Relaxed structures from a DFT study of Zr on Al's site in Al7BN8 (Cm)

They can include metastable forms and reference structures, such as a clean host or a free molecule. Learned potentials proposed many of the starting structures, and made any amorphous part.

A periodic cell (Al41B6N48Zr, charge -3), relaxed in r2SCAN:
96
Lattice="9.7657 0 0.0055 4.8829 -9.1373 0.0027 -0.0177 0 -10.5579" pbc="T T T"
Al 4.852 -3.106 -10.553
Al 4.966 -6.095 -10.532
N 12.864 -6.147 -10.491
Al 9.735 -6.02 -10.548
N 7.981 -2.977 -10.493
Al 9.848 -3.031 -10.528
N 5.467 -7.633 -9.656
Al 7.351 -7.624 -9.693
Al 2.466 -1.502 -9.697
N 10.345 -1.491 -9.652
Al 2.469 -4.637 -9.605
N 5.471 -4.576 -9.614
Al 7.351 -4.489 -9.602
N 10.356 -4.549 -9.611
Al 12.348 -7.705 -9.495
N 10.416 -7.402 -9.536
N 5.531 -1.723 -9.54
Al 7.462 -1.418 -9.5
N 7.914 -7.724 -7.869
Al 4.892 -7.615 -7.868
Al 9.771 -1.51 -7.863
N 3.034 -1.406 -7.874
Al 9.837 -7.578 -7.793
N 3.022 -4.628 -7.768
Al 4.931 -4.595 -7.835
N 7.908 -4.499 -7.767
Al 9.816 -4.531 -7.832
Al 4.956 -1.547 -7.796
N 12.778 -7.281 -7.661
N 7.892 -1.846 -7.668
Al 12.295 -9.132 -7.164
N 5.685 -9.131 -7.06
B 7.338 -9.132 -7.087
N 10.419 -9.131 -7
N 5.535 -6.11 -6.987
Al 7.372 -6.139 -6.957
N 10.565 -6.023 -6.968
N 5.683 -3.103 -6.971
Al 2.488 -2.987 -6.959
N 10.417 -3.014 -6.984
B 12.237 -6.008 -6.934
B 7.353 -3.119 -6.937
N 7.841 -9.132 -5.63
N 12.761 -6.016 -5.351
N 7.878 -3.109 -5.354
Al 5.019 -9.131 -5.289
Al 9.712 -9.131 -5.257
N 12.901 -9.131 -5.344
Al 4.896 -6.099 -5.259
Al 9.778 -3.026 -5.257
N 7.998 -6.137 -5.213
Al 9.868 -6.054 -5.242
Al 4.985 -3.072 -5.245
N 3.115 -2.989 -5.216
N 5.527 -7.602 -4.371
N 10.4 -7.598 -4.42
Al 12.271 -7.629 -4.439
N 5.516 -1.527 -4.422
Al 7.389 -1.496 -4.443
N 10.407 -1.523 -4.37
Al 7.442 -7.735 -4.296
N 5.486 -4.6 -4.323
Al 7.37 -4.632 -4.32
Al 2.487 -4.493 -4.322
N 10.369 -4.526 -4.32
Al 2.556 -1.391 -4.299
Al 9.721 -7.635 -2.685
Al 4.838 -1.492 -2.687
N 12.849 -7.722 -2.618
Al 5.002 -7.608 -2.597
Al 4.929 -4.532 -2.553
Al 9.886 -1.518 -2.595
N 7.968 -1.407 -2.621
N 7.9 -4.616 -2.478
Al 9.812 -4.595 -2.55
N 3.019 -4.51 -2.48
N 7.853 -7.263 -2.412
N 2.968 -1.863 -2.418
N 10.67 -9.132 -1.987
Al 7.445 -9.132 -1.914
B 12.292 -9.132 -1.914
N 5.559 -9.131 -1.723
Al 12.257 -6.169 -1.685
N 10.401 -6.146 -1.717
N 5.673 -6.04 -1.712
B 7.327 -6 -1.68
B 2.443 -3.126 -1.681
N 10.556 -3.085 -1.707
N 5.518 -2.98 -1.721
Al 7.373 -2.958 -1.687
N 12.659 -9.13 -0.384
N 7.86 -6.022 -0.074
N 2.976 -3.103 -0.077
N 8.003 -9.132 -0.048
Zr 10.133 -9.131 -0.003
Al 14.586 -9.129 -0.007

A periodic cell (Al41B6N48Zr, charge -2, atomic moments summing to 0.5 μB), relaxed in r2SCAN:
96
Lattice="9.7657 0 0.0055 4.8829 -9.1373 0.0027 -0.0177 0 -10.5579" pbc="T T T"
Zr 10.232 -9.135 -10.496
Al 4.993 -6.126 -10.52
N 12.888 -6.147 -10.499
Al 9.734 -6.012 -10.541
Al 4.851 -3.126 -10.543
N 8.005 -2.991 -10.501
Al 9.875 -3.012 -10.518
N 3.122 -0.001 -10.492
Al 9.641 0 -10.472
N 5.506 -7.633 -9.629
Al 7.377 -7.646 -9.614
Al 2.472 -4.637 -9.625
N 5.48 -4.601 -9.624
Al 7.355 -4.502 -9.62
N 10.363 -4.537 -9.623
Al 2.494 -1.494 -9.616
N 10.388 -1.505 -9.625
Al 12.33 -7.698 -9.475
N 10.395 -7.357 -9.52
N 5.512 -1.78 -9.524
Al 7.446 -1.439 -9.478
Al 4.867 -7.668 -7.865
Al 9.748 -1.471 -7.862
N 7.931 -7.748 -7.765
Al 9.852 -7.568 -7.786
N 3.017 -4.625 -7.787
Al 4.928 -4.617 -7.844
N 7.904 -4.514 -7.783
Al 9.812 -4.522 -7.842
Al 4.972 -1.57 -7.789
N 3.051 -1.393 -7.767
N 12.754 -7.275 -7.653
N 7.868 -1.863 -7.656
Al 7.428 0 -7.188
N 5.517 -6.133 -6.984
Al 7.353 -6.127 -6.964
N 10.558 -6.008 -6.955
N 5.676 -3.13 -6.957
Al 2.469 -3.012 -6.967
N 10.4 -3.004 -6.981
N 0.859 -0.001 -6.987
B 2.463 -0.002 -6.986
N 5.546 0 -7.016
B 12.211 -6.014 -6.945
B 7.327 -3.124 -6.947
N 7.859 -3.11 -5.35
N 3.002 -0.001 -5.374
Al 4.868 -6.103 -5.268
N 12.742 -6.029 -5.347
Al 9.751 -3.035 -5.266
Al 0.11 0 -5.27
Al 4.901 -0.001 -5.299
N 8.004 0 -5.338
N 7.989 -6.095 -5.224
Al 9.862 -6.049 -5.241
Al 4.98 -3.089 -5.243
N 3.107 -3.043 -5.227
N 5.5 -7.602 -4.351
Al 7.371 -7.599 -4.353
N 10.372 -7.609 -4.409
Al 12.257 -7.633 -4.444
Al 2.488 -1.54 -4.357
N 5.49 -1.529 -4.412
Al 7.376 -1.505 -4.446
N 5.481 -4.614 -4.32
Al 7.361 -4.614 -4.319
Al 2.478 -4.525 -4.322
N 10.364 -4.523 -4.318
N 10.382 -1.535 -4.348
N 12.824 -7.709 -2.621
Al 4.961 -7.634 -2.576
Al 9.822 -7.583 -2.642
Al 4.949 -4.565 -2.551
Al 4.938 -1.555 -2.644
Al 9.845 -1.503 -2.574
N 7.942 -1.43 -2.623
N 7.915 -7.496 -2.507
N 7.914 -4.691 -2.477
Al 9.831 -4.572 -2.549
N 3.032 -4.448 -2.48
N 3.031 -1.645 -2.511
N 5.752 0 -2.023
B 7.364 -0.002 -1.915
N 5.704 -6.093 -1.722
B 7.335 -6.073 -1.684
N 10.422 -6.105 -1.706
Al 12.273 -6.139 -1.675
B 2.452 -3.066 -1.687
N 5.539 -3.031 -1.708
Al 7.391 -3.001 -1.677
N 10.586 -3.043 -1.72
N 0.637 0 -1.673
Al 2.492 -0.001 -1.652
N 7.734 0 -0.397
N 7.863 -6.068 -0.112
N 2.98 -3.072 -0.115

A periodic cell (Al41B6N48Zr, atomic moments summing to 0.5 μB), relaxed in r2SCAN:
96
Lattice="9.7657 0 0.0055 4.8829 -9.1373 0.0027 -0.0177 0 -10.5579" pbc="T T T"
Al 4.836 -3.138 -10.554
Al 4.99 -6.122 -10.531
N 12.886 -6.098 -10.522
N 8.003 -3.042 -10.524
Al 9.873 -3.016 -10.528
N 3.079 -0.001 -10.493
Zr 5.248 0 -10.482
N 5.453 -7.658 -9.62
Al 7.344 -7.642 -9.619
Al 12.269 -7.561 -9.556
Al 2.467 -4.609 -9.633
N 5.477 -4.604 -9.626
Al 7.349 -4.531 -9.63
N 10.362 -4.534 -9.624
Al 7.387 -1.578 -9.561
Al 2.461 -1.497 -9.621
N 10.334 -1.479 -9.617
N 10.383 -7.351 -9.525
N 5.502 -1.787 -9.528
N 7.901 -7.735 -7.776
Al 4.951 -7.599 -7.83
Al 9.816 -7.576 -7.791
N 3.029 -4.688 -7.791
Al 4.945 -4.59 -7.849
N 7.914 -4.452 -7.788
Al 9.829 -4.548 -7.846
Al 4.935 -1.562 -7.794
Al 9.833 -1.538 -7.827
N 3.02 -1.405 -7.779
N 12.811 -7.45 -7.735
N 7.926 -1.689 -7.739
N 5.537 -6.09 -6.974
Al 7.371 -6.085 -6.963
N 10.586 -6.055 -6.969
B 12.221 -6.075 -6.964
Al 2.488 -3.054 -6.966
N 5.703 -3.082 -6.972
B 7.339 -3.065 -6.966
N 10.419 -3.046 -6.971
N 0.815 0.001 -7.004
B 2.443 -0.001 -6.983
N 5.513 0 -7.006
Al 7.359 -0.001 -7.015
N 12.748 -6.074 -5.377
N 7.864 -3.065 -5.381
N 2.978 -0.001 -5.393
Al 4.877 -6.092 -5.262
Al 9.759 -3.045 -5.26
Al 0.112 0 -5.257
Al 4.875 0 -5.279
N 8.001 0 -5.271
N 8.011 -6.088 -5.237
Al 9.884 -6.065 -5.239
Al 5.001 -3.072 -5.242
N 3.128 -3.05 -5.239
N 5.499 -7.594 -4.359
Al 7.374 -7.588 -4.362
N 10.375 -7.623 -4.386
Al 12.257 -7.639 -4.385
Al 2.49 -1.551 -4.365
N 5.492 -1.514 -4.388
Al 7.375 -1.5 -4.388
N 10.381 -1.543 -4.356
N 5.493 -4.604 -4.331
Al 7.373 -4.604 -4.342
Al 2.49 -4.535 -4.345
N 10.377 -4.533 -4.329
N 12.829 -7.73 -2.553
Al 4.97 -7.624 -2.587
Al 9.828 -7.582 -2.621
Al 4.953 -4.563 -2.564
Al 9.835 -4.574 -2.562
Al 4.945 -1.555 -2.624
Al 9.854 -1.514 -2.584
N 7.947 -1.41 -2.555
N 7.919 -7.495 -2.512
N 7.918 -4.695 -2.498
N 3.036 -4.445 -2.5
N 3.035 -1.644 -2.515
N 5.783 0.001 -1.948
B 7.378 -0.002 -1.849
N 5.704 -6.095 -1.728
B 7.33 -6.082 -1.702
N 10.42 -6.098 -1.704
Al 12.268 -6.108 -1.689
B 2.448 -3.057 -1.705
N 5.538 -3.038 -1.706
Al 7.385 -3.032 -1.691
N 10.588 -3.041 -1.725
N 0.652 0.001 -1.711
Al 2.5 -0.001 -1.68
N 7.785 -0.001 -0.186
N 7.848 -6.085 -0.111
N 2.966 -3.054 -0.114
Al 9.736 -5.999 0.006
Al 9.727 0 0

A periodic cell (Al41B6N48Zr, charge -5), relaxed in r2SCAN:
96
Lattice="9.7657 0 0.0055 4.8829 -9.1373 0.0027 -0.0177 0 -10.5579" pbc="T T T"
N 12.85 -6.15 -10.479
Al 4.947 -6.088 -10.516
Al 9.728 -6.06 -10.54
Al 4.847 -3.076 -10.541
Al 9.829 -3.05 -10.513
N 7.967 -2.989 -10.482
N 2.982 -0.004 -10.452
N 5.449 -7.61 -9.626
Al 7.327 -7.624 -9.639
N 10.406 -7.461 -9.561
N 5.456 -4.565 -9.601
N 10.34 -4.573 -9.599
Al 12.221 -4.644 -9.594
Al 7.338 -4.495 -9.596
N 5.523 -1.674 -9.565
Al 2.444 -1.519 -9.639
N 10.33 -1.528 -9.622
Al 12.341 -7.739 -9.503
Al 7.456 -1.399 -9.507
Al 4.85 -7.639 -7.855
Al 9.731 -1.5 -7.852
N 7.914 -7.716 -7.828
Al 9.838 -7.602 -7.816
N 3.005 -4.628 -7.758
Al 4.914 -4.598 -7.823
N 7.891 -4.512 -7.756
Al 9.797 -4.541 -7.821
Al 4.957 -1.535 -7.819
N 3.034 -1.425 -7.83
N 7.86 -1.87 -7.65
N 12.745 -7.268 -7.646
Al 7.42 0 -7.157
B 2.461 0.001 -7.059
N 10.423 -9.136 -6.988
N 5.514 -6.118 -6.977
N 10.547 -6.031 -6.961
N 5.665 -3.107 -6.963
N 10.397 -3.02 -6.975
N 0.806 0 -7.045
Al 7.358 -6.146 -6.94
B 12.215 -6.015 -6.924
B 7.331 -3.124 -6.926
Al 2.474 -2.994 -6.943
N 2.968 0 -5.618
N 12.747 -6.025 -5.335
N 7.866 -3.114 -5.339
Al 0.14 0 -5.273
N 8.021 0 -5.321
Al 4.882 -6.109 -5.244
N 7.992 -6.125 -5.208
Al 9.86 -6.069 -5.226
Al 4.977 -3.07 -5.229
N 3.11 -3.013 -5.211
Al 9.766 -3.03 -5.241
Al 4.837 0 -5.237
N 5.544 -7.606 -4.382
N 10.397 -7.596 -4.406
Al 12.269 -7.642 -4.388
N 5.515 -1.542 -4.41
Al 7.388 -1.498 -4.392
N 10.425 -1.532 -4.378
Al 7.453 -7.73 -4.278
N 5.477 -4.606 -4.311
Al 7.362 -4.636 -4.299
Al 2.48 -4.503 -4.301
N 10.361 -4.532 -4.308
Al 2.569 -1.407 -4.282
Al 9.676 -7.802 -2.64
N 12.965 -7.695 -2.608
Al 5.101 -7.603 -2.579
Al 9.985 -1.536 -2.575
N 8.085 -1.446 -2.611
Al 4.796 -1.339 -2.648
N 7.778 -7.214 -2.455
N 7.889 -4.6 -2.464
Al 9.798 -4.641 -2.533
N 3.009 -4.536 -2.464
Al 4.915 -4.496 -2.535
N 2.9 -1.921 -2.458
N 6.07 -0.004 -2.103
B 7.532 -0.003 -1.908
Al 7.604 -9.135 -1.798
N 10.388 -6.201 -1.712
Al 12.256 -6.207 -1.68
N 5.662 -5.999 -1.686
B 7.303 -5.993 -1.697
B 2.423 -3.146 -1.695
N 10.548 -3.136 -1.681
N 5.505 -2.936 -1.713
Al 7.372 -2.932 -1.683
N 0.751 0 -1.712
N 7.874 -0.001 -0.346
Zr 10.054 -9.134 -0.176
N 7.851 -6.027 -0.053
N 2.969 -3.111 -0.057
Al 0.006 0 -0.004

A periodic cell (Al41B6N48Zr, charge -5, atomic moments summing to 1 μB), relaxed in r2SCAN:
96
Lattice="9.7657 0 0.0055 4.8829 -9.1373 0.0027 -0.0177 0 -10.5579" pbc="T T T"
Al 4.956 -6.083 -10.514
Al 9.725 -6.102 -10.542
N 12.859 -6.149 -10.48
Al 9.838 -3.054 -10.51
Al 4.843 -3.034 -10.545
N 7.976 -2.989 -10.484
N 2.991 -0.001 -10.483
Al 9.746 0 -10.549
Al 7.344 -7.634 -9.651
Al 2.461 -1.506 -9.653
N 5.456 -7.61 -9.624
N 5.456 -4.552 -9.612
N 10.34 -4.584 -9.609
Al 12.22 -4.643 -9.604
Al 7.337 -4.495 -9.606
N 10.338 -1.527 -9.62
Al 12.338 -7.722 -9.491
N 10.423 -7.457 -9.527
N 5.541 -1.679 -9.532
Al 7.456 -1.414 -9.495
Al 4.856 -7.639 -7.855
Al 9.737 -1.499 -7.852
N 7.91 -7.729 -7.812
Al 9.838 -7.605 -7.811
N 3.006 -4.63 -7.764
Al 4.917 -4.59 -7.835
N 7.891 -4.51 -7.762
Al 9.8 -4.548 -7.832
Al 4.958 -1.533 -7.816
N 3.03 -1.412 -7.816
N 12.754 -7.27 -7.635
N 7.869 -1.869 -7.64
Al 7.423 0 -7.153
N 5.513 -6.112 -6.981
Al 7.354 -6.14 -6.951
N 10.548 -6.03 -6.953
N 5.666 -3.107 -6.956
Al 2.47 -2.999 -6.954
N 10.395 -3.025 -6.978
N 0.81 0 -7.028
B 2.461 0 -7.034
N 5.544 0 -6.98
B 12.214 -6.016 -6.922
B 7.329 -3.122 -6.924
N 2.974 -0.001 -5.559
Al 4.874 -6.105 -5.251
N 12.741 -6.029 -5.33
N 7.858 -3.11 -5.334
Al 0.124 0 -5.269
N 8.007 -0.001 -5.31
N 7.987 -6.112 -5.218
Al 9.857 -6.064 -5.226
Al 4.973 -3.074 -5.229
N 3.105 -3.027 -5.222
Al 9.757 -3.033 -5.248
Al 4.856 -0.001 -5.238
N 5.534 -7.603 -4.383
N 10.375 -7.595 -4.394
Al 12.254 -7.641 -4.383
N 5.492 -1.543 -4.395
Al 7.372 -1.498 -4.384
N 10.415 -1.534 -4.381
Al 7.432 -7.687 -4.296
N 5.474 -4.61 -4.313
Al 7.357 -4.628 -4.299
Al 2.475 -4.51 -4.301
N 10.357 -4.528 -4.309
Al 2.548 -1.452 -4.3
Al 9.681 -7.752 -2.613
N 12.962 -7.691 -2.61
Al 5.089 -7.603 -2.58
Al 9.972 -1.535 -2.576
Al 4.798 -1.388 -2.614
N 8.081 -1.45 -2.612
N 7.778 -7.227 -2.466
N 7.895 -4.609 -2.468
Al 9.802 -4.631 -2.532
N 3.014 -4.53 -2.469
Al 4.919 -4.506 -2.535
N 2.894 -1.912 -2.472
N 6.07 -0.001 -2.143
B 7.533 0 -1.916
Al 2.688 -0.001 -1.789
N 10.409 -6.175 -1.716
Al 12.266 -6.197 -1.678
N 5.663 -6.01 -1.69
B 7.299 -5.998 -1.7
B 2.417 -3.141 -1.702
N 10.546 -3.127 -1.685
N 5.526 -2.963 -1.719
Al 7.382 -2.943 -1.682
N 0.738 0 -1.715
N 7.862 0 -0.349
Zr 10.152 -9.136 -0.233
N 7.846 -6.03 -0.064
N 2.964 -3.108 -0.068

A periodic cell (Al41B6N48Zr, charge -4, atomic moments summing to 0.5 μB), relaxed in r2SCAN:
96
Lattice="9.7657 0 0.0055 4.8829 -9.1373 0.0027 -0.0177 0 -10.5579" pbc="T T T"
Zr 10.234 -9.13 -10.524
Al 14.559 -9.131 -10.527
N 12.869 -6.155 -10.493
Al 4.972 -6.107 -10.531
N 7.986 -2.97 -10.495
Al 9.854 -3.018 -10.527
N 5.502 -7.624 -9.662
Al 7.381 -7.635 -9.698
Al 2.499 -1.492 -9.7
N 10.384 -1.5 -9.658
N 5.467 -4.588 -9.62
Al 12.227 -4.647 -9.604
Al 7.344 -4.479 -9.605
N 10.35 -4.537 -9.618
Al 12.328 -7.718 -9.477
N 10.396 -7.354 -9.533
N 5.513 -1.771 -9.537
Al 7.443 -1.408 -9.48
Al 4.868 -7.656 -7.891
N 7.923 -7.723 -7.861
Al 9.749 -1.469 -7.888
N 3.043 -1.405 -7.864
Al 9.842 -7.572 -7.801
N 3.013 -4.623 -7.77
Al 4.924 -4.606 -7.841
N 7.899 -4.504 -7.766
Al 9.808 -4.52 -7.838
Al 4.961 -1.554 -7.804
N 12.758 -7.269 -7.657
N 7.872 -1.856 -7.661
Al 12.297 -9.131 -7.18
B 7.347 -9.132 -7.075
N 5.714 -9.131 -7.045
N 10.416 -9.131 -6.998
N 5.521 -6.128 -6.996
Al 7.36 -6.15 -6.963
N 10.555 -6.008 -6.96
N 5.673 -3.118 -6.962
Al 2.477 -2.977 -6.966
N 10.403 -2.997 -6.994
B 12.222 -6.005 -6.941
B 7.338 -3.121 -6.943
N 7.848 -9.132 -5.615
N 12.756 -6.014 -5.353
N 7.873 -3.111 -5.355
Al 5.025 -9.131 -5.291
Al 9.715 -9.131 -5.256
N 12.903 -9.132 -5.344
Al 4.892 -6.107 -5.267
Al 9.775 -3.019 -5.265
N 7.988 -6.136 -5.214
Al 9.857 -6.051 -5.242
Al 4.975 -3.075 -5.244
N 3.105 -2.99 -5.217
N 5.526 -7.604 -4.367
N 10.394 -7.592 -4.422
Al 12.267 -7.628 -4.443
N 5.512 -1.533 -4.424
Al 7.385 -1.499 -4.444
N 10.408 -1.522 -4.365
Al 7.443 -7.737 -4.285
N 5.482 -4.606 -4.328
Al 7.367 -4.631 -4.32
Al 2.484 -4.495 -4.322
N 10.366 -4.52 -4.326
Al 2.559 -1.39 -4.288
Al 9.724 -7.65 -2.674
Al 4.841 -1.476 -2.676
N 12.855 -7.716 -2.627
Al 5.004 -7.614 -2.59
Al 9.812 -4.592 -2.554
Al 4.93 -4.533 -2.557
Al 9.888 -1.512 -2.587
N 7.974 -1.411 -2.629
N 7.901 -4.612 -2.481
N 3.021 -4.515 -2.484
N 7.853 -7.261 -2.411
N 2.969 -1.864 -2.415
N 10.689 -9.131 -2.019
Al 7.456 -9.131 -1.865
B 12.28 -9.132 -1.923
N 5.56 -9.131 -1.709
Al 12.258 -6.174 -1.684
N 10.403 -6.14 -1.723
N 5.672 -6.039 -1.715
B 7.331 -6.002 -1.678
B 2.447 -3.124 -1.68
N 10.555 -3.086 -1.711
N 5.519 -2.985 -1.725
Al 7.374 -2.953 -1.687
N 12.653 -9.131 -0.4
N 7.855 -6.005 -0.084
N 2.972 -3.12 -0.088
N 8.033 -9.132 -0.032
Al 9.742 -6.01 0.002
Al 4.859 -3.115 0

A periodic cell (Al104B15N120Zr, charge +1), relaxed in r2SCAN:
240
Lattice="9.7746 -9.1373 5.2844 -9.7746 -9.1373 -5.2844 4.8652 -9.1373 -10.5552" pbc="T T T"
Al 0.056 -22.858 -13.134
Al 0.067 -19.796 -13.125
N -1.854 -19.668 -13.076
Al 0.118 -16.758 -13.063
Al -4.864 -16.739 -13.1
Al 0.066 -13.685 -13.129
N -1.802 -16.886 -12.899
N 0.81 -21.328 -12.286
N 0.66 -18.294 -12.251
N -4.235 -15.228 -12.27
N 0.816 -15.21 -12.272
B -2.437 -18.289 -12.196
Al -2.397 -15.192 -12.194
N 2.968 -21.323 -10.672
N 2.968 -15.226 -10.671
N -1.918 -12.183 -10.677
Al 4.864 -21.313 -10.554
N -1.919 -18.297 -10.636
Al -0.018 -12.179 -10.551
Al 4.835 -9.162 -10.568
N 3.11 -24.362 -10.536
Al 0.117 -21.323 -10.528
Al -0.014 -18.285 -10.534
N 3.128 -18.274 -10.524
Al -4.905 -15.226 -10.546
N -1.757 -15.216 -10.489
Al 0.12 -15.22 -10.509
Al 4.867 -15.23 -10.549
N 3.125 -12.177 -10.529
N 5.419 -25.913 -9.629
Al 2.473 -22.873 -9.641
N 5.491 -22.817 -9.632
N 0.607 -19.779 -9.626
Al 2.486 -19.766 -9.638
N 5.488 -19.823 -9.632
N 0.602 -16.779 -9.632
Al 2.485 -16.784 -9.639
N -4.281 -16.724 -9.634
Al -2.4 -16.72 -9.621
N 5.486 -16.725 -9.631
N -4.283 -13.729 -9.634
Al -2.403 -13.725 -9.618
N 0.607 -13.671 -9.627
Al 2.487 -13.669 -9.638
N 5.486 -13.732 -9.631
N 0.597 -10.682 -9.632
Al 2.473 -10.694 -9.639
N 5.495 -10.631 -9.633
Al 4.944 -22.853 -7.852
Al 4.948 -19.785 -7.854
Al 4.948 -16.763 -7.854
Al 0.067 -16.74 -7.851
Al 9.827 -16.74 -7.852
Al -4.822 -13.696 -7.856
Al 4.949 -13.693 -7.853
Al -4.817 -10.682 -7.875
Al 0.062 -10.648 -7.855
N 3.029 -22.975 -7.8
N 7.921 -22.727 -7.797
N 7.913 -19.924 -7.795
Al 0.066 -19.811 -7.85
Al 9.832 -19.804 -7.849
N 3.032 -19.675 -7.796
N 3.031 -16.877 -7.797
N -1.851 -16.626 -7.787
N 7.912 -16.627 -7.796
N -1.85 -13.825 -7.786
N 7.914 -13.832 -7.796
Al 0.068 -13.713 -7.85
N 3.033 -13.576 -7.796
N -6.733 -10.809 -7.834
N 3.033 -10.776 -7.8
Al 4.95 -10.668 -7.849
N -1.854 -10.532 -7.799
N 3.014 -7.49 -7.791
N 0.654 -21.322 -6.99
Al 2.493 -21.324 -6.985
N 5.701 -21.322 -7.013
B 7.326 -21.306 -6.985
N 10.419 -21.313 -6.981
N 0.817 -18.275 -7.012
B 2.447 -18.274 -6.998
N 5.537 -18.275 -6.993
Al 7.376 -18.273 -6.977
N 10.581 -18.272 -7.008
N -4.067 -15.227 -7.014
B -2.436 -15.228 -6.99
N 0.655 -15.227 -6.992
Al 2.495 -15.228 -6.984
N 5.7 -15.228 -7.015
B 7.329 -15.232 -6.993
N 10.415 -15.231 -6.987
B -7.32 -12.203 -7.014
N -4.231 -12.181 -6.995
Al -2.389 -12.18 -6.976
N 0.818 -12.177 -7.014
B 2.448 -12.178 -6.997
N 5.539 -12.179 -6.993
Al 7.379 -12.19 -6.971
N -4.06 -9.137 -7.04
B -2.434 -9.136 -7.017
N 0.639 -9.137 -6.984
Al 2.479 -9.141 -6.973
N 5.707 -9.132 -6.997
N 2.977 -18.276 -5.4
N 12.73 -18.277 -5.392
N -1.907 -15.229 -5.395
N 7.858 -15.23 -5.396
N -6.786 -12.218 -5.41
N 2.974 -12.173 -5.405
N -1.942 -9.131 -5.391
N 2.971 -6.093 -5.397
N 3.131 -21.331 -5.263
Al 5.007 -21.322 -5.255
Al 0.126 -18.273 -5.256
Al 4.877 -18.275 -5.279
N 8.015 -18.274 -5.252
Al 9.891 -18.272 -5.25
Al -0.009 -15.228 -5.278
N 3.134 -15.225 -5.259
Al 5.011 -15.226 -5.26
Al 9.756 -15.231 -5.271
Al -4.885 -12.198 -5.278
N -1.749 -12.184 -5.254
Al 0.126 -12.18 -5.258
Al 4.874 -12.18 -5.278
N -6.576 -9.276 -5.341
Al -4.684 -9.184 -5.286
Al -0.026 -9.132 -5.271
N 3.127 -9.132 -5.253
Al 0.11 -6.093 -5.252
N 8.015 -12.183 -5.247
Al 5.002 -9.138 -5.238
N 0.612 -19.822 -4.358
Al 2.491 -19.839 -4.387
N 5.496 -19.773 -4.362
Al 7.376 -19.762 -4.364
Al -2.391 -16.783 -4.363
N 5.495 -16.776 -4.363
Al 7.377 -16.783 -4.366
N 0.615 -16.724 -4.357
Al 2.495 -16.716 -4.378
Al 12.253 -16.719 -4.358
N -4.269 -13.687 -4.356
Al -2.389 -13.676 -4.365
N 0.61 -13.729 -4.362
Al 2.489 -13.728 -4.389
N 5.498 -13.677 -4.365
Al 7.378 -13.677 -4.364
Al -7.271 -10.707 -4.368
Al -2.377 -10.707 -4.351
N 0.602 -10.63 -4.357
Al 2.486 -10.622 -4.367
N -4.372 -7.584 -4.352
Al -2.416 -7.576 -4.36
N 0.598 -7.638 -4.354
Al 2.481 -7.646 -4.362
N 0.6 -4.545 -4.356
Al 2.484 -4.539 -4.367
N 10.376 -16.726 -4.349
N 10.372 -13.735 -4.348
N -4.257 -10.705 -4.347
N 5.489 -10.688 -4.349
Al 7.369 -10.709 -4.337
Zr -7.159 -7.633 -4.346
Al 0.076 -16.758 -2.583
Al 9.84 -16.763 -2.573
Al 4.962 -16.736 -2.59
N 3.039 -13.813 -2.555
Al 0.07 -13.684 -2.587
Al 4.961 -13.705 -2.594
Al 9.838 -13.692 -2.571
Al 0.08 -10.671 -2.575
Al 4.952 -10.644 -2.573
Al 0.063 -7.602 -2.577
Al 4.954 -7.623 -2.571
Al 0.074 -4.581 -2.574
N -1.84 -16.875 -2.517
N 7.924 -16.878 -2.518
N 3.043 -16.622 -2.522
N -1.843 -13.581 -2.519
N 7.924 -13.577 -2.516
N -1.836 -10.79 -2.513
N 7.922 -10.789 -2.503
N 3.035 -10.526 -2.524
N 3.036 -7.739 -2.522
N -1.869 -7.489 -2.521
N -1.842 -4.69 -2.513
N 3.034 -4.451 -2.523
Al 2.504 -18.309 -1.77
B 2.462 -15.174 -1.775
N 0.668 -18.272 -1.712
Al -2.389 -15.228 -1.709
N 0.831 -15.218 -1.74
N 5.557 -15.222 -1.735
Al 7.397 -15.225 -1.711
N 10.58 -15.227 -1.723
B 12.21 -15.227 -1.704
B -2.426 -12.189 -1.713
N 0.666 -12.183 -1.712
Al 2.505 -12.17 -1.71
N 5.707 -12.181 -1.732
B 7.34 -12.179 -1.711
Al -2.366 -9.151 -1.69
N 0.819 -9.133 -1.735
B 2.453 -9.13 -1.72
N 5.543 -9.135 -1.71
Al 7.385 -9.137 -1.69
B -2.422 -6.076 -1.704
N 0.655 -6.094 -1.713
Al 2.497 -6.097 -1.701
Al -2.38 -3.039 -1.698
N 0.826 -3.046 -1.735
N 3.031 -15.101 -0.207
N 7.868 -12.178 -0.112
N 2.983 -9.129 -0.122
Al 0.102 -15.199 0.004
Al 4.937 -15.167 -0.025
N 7.995 -15.229 0.032
N 3.149 -12.151 0.017
Al 5.027 -12.163 0.025
Al 9.765 -12.181 0.007
Al 0.138 -9.135 0.027
Al 4.884 -9.131 0.006
N 8.026 -9.134 0.033
N 3.141 -6.1 0.021
Al 5.018 -6.095 0.027
Al 0.133 -3.051 0.023
N 5.517 -13.709 0.934
Al 7.398 -13.722 0.927
Al 2.501 -13.609 0.918
Al 2.502 -10.671 0.913
N 5.506 -10.624 0.93
Al 7.386 -10.622 0.922
Al 2.5 -7.583 0.915
N 5.504 -7.639 0.928
Al 2.501 -4.622 0.917
Al 9.848 -10.652 2.701
N 7.934 -10.532 2.767
B 7.342 -9.136 3.563
